Relaxed structures: BaCaNI

In BaCaNI, every N atom was replaced by As, Sb or Bi. Each began in the structure of BaCaNI, and the atoms and the lattice relaxed within its symmetry.

BaCaNI (Pmm2), unstable to distortion according to a learned potential, relaxed in PBEsol+D3(BJ) (GPAW):
{"group": "Pmm2", "cell": {"a": 3.908, "b": 4.144, "c": 7.77}, "sites": [["Ba", "1d", 0.5, 0.5, 0.1498], ["Ca", "1a", 0, 0, 0.4894], ["I", "1b", 0, 0.5, 0.7876], ["N", "1c", 0.5, 0, 0.337]]}

BaCaNI (Pmm2), unstable to distortion according to a learned potential, relaxed in SCAN (VASP):
{"group": "Pmm2", "cell": {"a": 4.006, "b": 4.263, "c": 7.862}, "sites": [["Ba", "1d", 0.5, 0.5, 0.155], ["Ca", "1a", 0, 0, 0.4871], ["I", "1b", 0, 0.5, 0.7862], ["N", "1c", 0.5, 0, 0.3355]]}

BaCaNI (Pmm2), unstable to distortion according to a learned potential, relaxed in PBE (CP2K):
{"group": "Pmm2", "cell": {"a": 4.049, "b": 4.315, "c": 7.894}, "sites": [["Ba", "1d", 0.5, 0.5, 0.1545], ["Ca", "1a", 0, 0, 0.4862], ["I", "1b", 0, 0.5, 0.7862], ["N", "1c", 0.5, 0, 0.3368]]}

BaCaAsI (Pmm2), unstable to distortion according to a learned potential, relaxed in PBEsol+D3(BJ) (GPAW):
{"group": "Pmm2", "cell": {"a": 4.826, "b": 4.909, "c": 7.513}, "sites": [["As", "1c", 0.5, 0, 0.3468], ["Ba", "1d", 0.5, 0.5, 0.1098], ["Ca", "1a", 0, 0, 0.5221], ["I", "1b", 0, 0.5, 0.7851]]}

BaCaAsI (Pmm2), unstable to distortion according to a learned potential, relaxed in SCAN (VASP):
{"group": "Pmm2", "cell": {"a": 4.904, "b": 5.064, "c": 7.667}, "sites": [["As", "1c", 0.5, 0, 0.3441], ["Ba", "1d", 0.5, 0.5, 0.1152], ["Ca", "1a", 0, 0, 0.5204], ["I", "1b", 0, 0.5, 0.7841]]}

BaCaAsI (Pmm2), unstable to distortion according to a learned potential, relaxed in PBE (CP2K):
{"group": "Pmm2", "cell": {"a": 4.944, "b": 5.093, "c": 7.737}, "sites": [["As", "1c", 0.5, 0, 0.3446], ["Ba", "1d", 0.5, 0.5, 0.1156], ["Ca", "1a", 0, 0, 0.5181], ["I", "1b", 0, 0.5, 0.7854]]}
